Relaxed structures: F-43m AlP(110) on I41/a CaWO4(001)

4 cells of AlP(110) on 3 of CaWO4(001), with [1-10] along [110]; the film is strained by +1.4% and −4.4% in the plane and +0.4% along its normal. The learned potential PET-MAD placed the film on the substrate, for up to three pairs of terminations. DFT then relaxed up to 6 Å on each side of the interface, with the rest of the substrate held and the rest of the film rigid, and the same atoms of each slab alone.

The interface (40 Al, 21 Ca, 84 O, 40 P and 21 W atoms), relaxed in r2SCAN+rVV10:
206
Lattice="5.2217 5.2217 0 -10.4434 5.2217 0 0 0 51.2" pbc="T T F"
O -0.893 1.166 6.569
O -4.334 4.069 6.569
O 0.888 4.069 6.569
O -6.114 6.388 6.569
O -0.893 6.388 6.569
O -4.334 9.291 6.569
W -0.005 0.004 7.553
Ca -2.615 2.612 7.577
Ca 2.607 2.612 7.577
W -5.226 5.226 7.553
W -0.005 5.226 7.553
Ca -2.615 7.833 7.577
O -6.515 4.314 8.453
O -1.293 4.314 8.453
O 3.929 4.314 8.453
O -9.156 6.133 8.455
O -3.934 6.133 8.455
O 1.287 6.133 8.455
O -1.254 1.751 9.367
O -3.97 3.473 9.369
O 1.252 3.473 9.369
O -6.475 6.973 9.367
O -1.254 6.973 9.367
O -3.97 8.695 9.369
W -5.223 2.611 10.316
W -0.001 2.611 10.316
Ca -7.834 5.222 10.308
Ca -2.612 5.222 10.308
Ca 2.609 5.222 10.308
W -5.223 7.832 10.316
O 0.816 1.363 11.295
O -6.039 3.86 11.295
O -0.817 3.86 11.295
O -4.405 6.584 11.295
O 0.816 6.584 11.295
O -6.039 9.082 11.295
O -1.793 1.351 12.18
O -3.429 3.87 12.18
O 1.793 3.87 12.18
O -7.014 6.573 12.18
O -1.793 6.573 12.18
O -3.429 9.092 12.18
Ca 0 0 13.158
W -2.611 2.611 13.158
W 2.611 2.611 13.158
Ca -5.222 5.222 13.158
Ca 0 5.222 13.158
W -2.611 7.832 13.158
O 1.351 1.793 14.136
O -6.573 3.429 14.136
O -1.351 3.429 14.136
O -3.87 7.014 14.136
O 1.351 7.014 14.136
O -6.573 8.651 14.136
O -1.351 0.818 14.995
O -3.87 4.404 14.995
O 1.351 4.404 14.995
O -6.573 6.04 14.995
O -1.351 6.04 14.995
O -3.87 9.625 14.995
Ca -5.222 2.611 15.973
Ca 0 2.611 15.973
W -7.832 5.222 15.973
W -2.611 5.222 15.973
W 2.611 5.222 15.973
Ca -5.222 7.832 15.973
O -7.014 3.962 16.951
O -1.793 3.962 16.951
O 3.429 3.962 16.951
O -8.651 6.481 16.951
O -3.429 6.481 16.951
O 1.793 6.481 16.951
O -0.818 1.26 17.809
O -4.403 3.962 17.809
O 0.818 3.962 17.809
O -6.04 6.481 17.809
O -0.818 6.481 17.809
O -4.403 9.184 17.809
W 0 0 18.787
Ca -2.611 2.611 18.787
Ca 2.611 2.611 18.787
W -5.222 5.222 18.787
W 0 5.222 18.787
Ca -2.611 7.832 18.787
O -6.481 4.404 19.765
O -1.26 4.404 19.765
O 3.962 4.403 19.765
O -9.184 6.04 19.765
O -3.962 6.04 19.765
O 1.26 6.04 19.765
O -4.011 3.432 20.514
O -1.262 1.774 20.65
O -1.235 7.061 20.643
O 1.299 3.386 20.694
O -6.523 7.022 20.689
O -3.972 8.659 20.673
W 0.019 2.554 21.63
W -5.184 2.653 21.618
Ca -7.86 5.21 21.609
Ca -2.597 5.206 21.574
Ca 2.598 5.228 21.649
W -5.252 7.853 21.631
O -6.158 3.904 22.512
O 0.769 6.461 22.456
O 0.804 1.269 22.611
O -0.778 3.838 22.561
O -4.46 6.583 22.603
O -6.07 9.092 22.629
O -3.618 3.706 23.084
O -1.806 6.681 23.431
O -1.807 1.343 23.599
O -3.534 9.013 23.63
O 1.752 3.706 23.699
O -7.031 6.637 23.754
Ca -5.211 5.064 24.231
Ca -0.069 5.288 24.336
W -2.754 2.683 24.412
Ca 5.138 5.229 24.44
W -2.661 7.76 24.544
W 2.565 2.573 24.79
O -1.938 4.12 25.07
O 0.961 7.324 25.126
O -3.595 6.375 25.346
O -6.47 3.322 25.383
O 1.171 1.728 25.626
O 3.556 3.846 25.694
P -1.923 1.815 26.861
P -6.322 6.145 26.908
P 0.591 4.607 26.995
P -3.757 8.854 26.96
Al -6.68 3.864 27.143
Al -4.048 6.56 27.118
Al 0.289 2.346 27.166
Al 2.873 4.793 27.169
Al -3.042 2.934 28.691
P -2.819 5.299 28.738
P -5.402 2.71 28.774
Al -0.476 5.6 28.81
Al -6.996 6.868 29.035
P 1.154 1.38 29.09
P 3.757 3.935 29.12
Al -4.42 9.547 29.08
P -2.198 2.086 30.793
Al -6.289 3.585 30.827
P 0.409 4.697 30.84
Al -3.686 6.178 30.811
Al 0.12 2.382 30.921
Al 2.725 4.989 30.922
P -5.998 5.893 30.905
P -3.383 8.499 30.895
P 1.128 1.374 32.809
Al -3.088 2.978 32.809
P 3.739 3.984 32.809
P -2.788 5.29 32.809
Al -0.477 5.588 32.809
Al -7.004 6.894 32.809
P -0.177 7.901 32.809
Al -4.394 9.505 32.809
P -2.135 2.026 34.748
Al 0.175 2.325 34.748
Al -6.352 3.63 34.748
P 0.476 4.637 34.748
Al 2.786 4.936 34.748
P -6.052 5.943 34.748
Al -3.741 6.241 34.748
P -3.441 8.553 34.748
P 1.128 1.374 36.687
Al -3.088 2.978 36.687
P 3.739 3.984 36.687
P -2.788 5.29 36.687
Al -0.477 5.588 36.687
Al -7.004 6.894 36.687
P -0.177 7.901 36.687
Al -4.394 9.505 36.687
P -2.135 2.026 38.626
Al 0.175 2.325 38.626
Al -6.352 3.63 38.626
P 0.476 4.637 38.626
Al 2.786 4.936 38.626
P -6.052 5.943 38.626
Al -3.741 6.241 38.626
P -3.441 8.553 38.626
Al -3.098 2.99 40.537
Al -0.487 5.601 40.537
Al -7.014 6.907 40.537
Al -4.403 9.518 40.537
P 1.111 1.392 40.582
P 3.722 4.003 40.582
P -2.805 5.308 40.582
P -0.195 7.919 40.582
P -2.135 2.026 42.476
P 0.476 4.637 42.476
P -6.052 5.942 42.476
P -3.441 8.553 42.476
Al 0.179 2.323 42.584
Al -6.348 3.628 42.584
Al 2.79 4.933 42.584
Al -3.737 6.239 42.584
Al -3.383 3.275 43.979
Al -0.772 5.886 43.979
Al -7.299 7.191 43.979
Al -4.688 9.802 43.979
P 1.018 1.484 44.624
P -5.509 2.79 44.624
P 3.629 4.095 44.624
P -2.899 5.401 44.624

The strained slab of F-43m AlP(110) alone (40 Al and 40 P atoms), relaxed in r2SCAN+rVV10:
80
Lattice="5.2217 5.2217 0 -10.4434 5.2217 0 0 0 32" pbc="T T F"
P -2.244 2.129 7.07
P 0.367 4.74 7.07
P -6.16 6.045 7.071
P -3.549 8.656 7.071
Al -0.109 2.604 7.715
Al -6.635 3.91 7.715
Al 2.502 5.215 7.715
Al -4.025 6.521 7.715
Al -3.076 2.96 9.115
Al -0.465 5.571 9.115
Al -6.992 6.877 9.116
Al -4.381 9.488 9.116
P 1.133 1.362 9.23
P 3.744 3.973 9.23
P -2.783 5.279 9.231
P -0.172 7.889 9.231
P -2.155 2.039 11.126
P 0.456 4.65 11.126
P -6.071 5.956 11.127
P -3.46 8.566 11.127
Al 0.169 2.327 11.173
Al -6.358 3.632 11.174
Al 2.78 4.938 11.173
Al -3.748 6.243 11.174
P 1.13 1.366 13.093
Al -3.087 2.97 13.094
P 3.741 3.977 13.093
P -2.786 5.283 13.093
Al -0.476 5.581 13.094
Al -7.003 6.886 13.094
P -0.176 7.893 13.093
Al -4.392 9.497 13.094
P -2.134 2.019 15.032
Al 0.177 2.317 15.033
Al -6.35 3.623 15.033
P 0.477 4.63 15.032
Al 2.788 4.928 15.033
P -6.05 5.935 15.032
Al -3.739 6.234 15.033
P -3.439 8.546 15.032
P 1.13 1.366 16.971
Al -3.087 2.97 16.972
P 3.741 3.977 16.971
P -2.786 5.283 16.971
Al -0.476 5.581 16.972
Al -7.003 6.886 16.972
P -0.176 7.893 16.971
Al -4.392 9.497 16.972
P -2.134 2.019 18.91
Al 0.177 2.317 18.911
Al -6.35 3.623 18.911
P 0.477 4.63 18.91
Al 2.788 4.928 18.911
P -6.05 5.935 18.91
Al -3.739 6.234 18.911
P -3.439 8.546 18.91
Al -3.096 2.983 20.822
Al -0.486 5.594 20.822
Al -7.013 6.899 20.822
Al -4.402 9.51 20.822
P 1.112 1.385 20.867
P 3.723 3.996 20.867
P -2.804 5.301 20.867
P -0.193 7.912 20.867
P -2.134 2.019 22.76
P 0.477 4.63 22.76
P -6.05 5.935 22.76
P -3.439 8.546 22.76
Al 0.181 2.315 22.869
Al -6.346 3.621 22.869
Al 2.792 4.926 22.869
Al -3.735 6.231 22.869
Al -3.381 3.268 24.264
Al -0.771 5.879 24.264
Al -7.298 7.184 24.264
Al -4.687 9.795 24.264
P 1.019 1.477 24.909
P -5.508 2.782 24.909
P 3.63 4.088 24.909
P -2.897 5.393 24.909
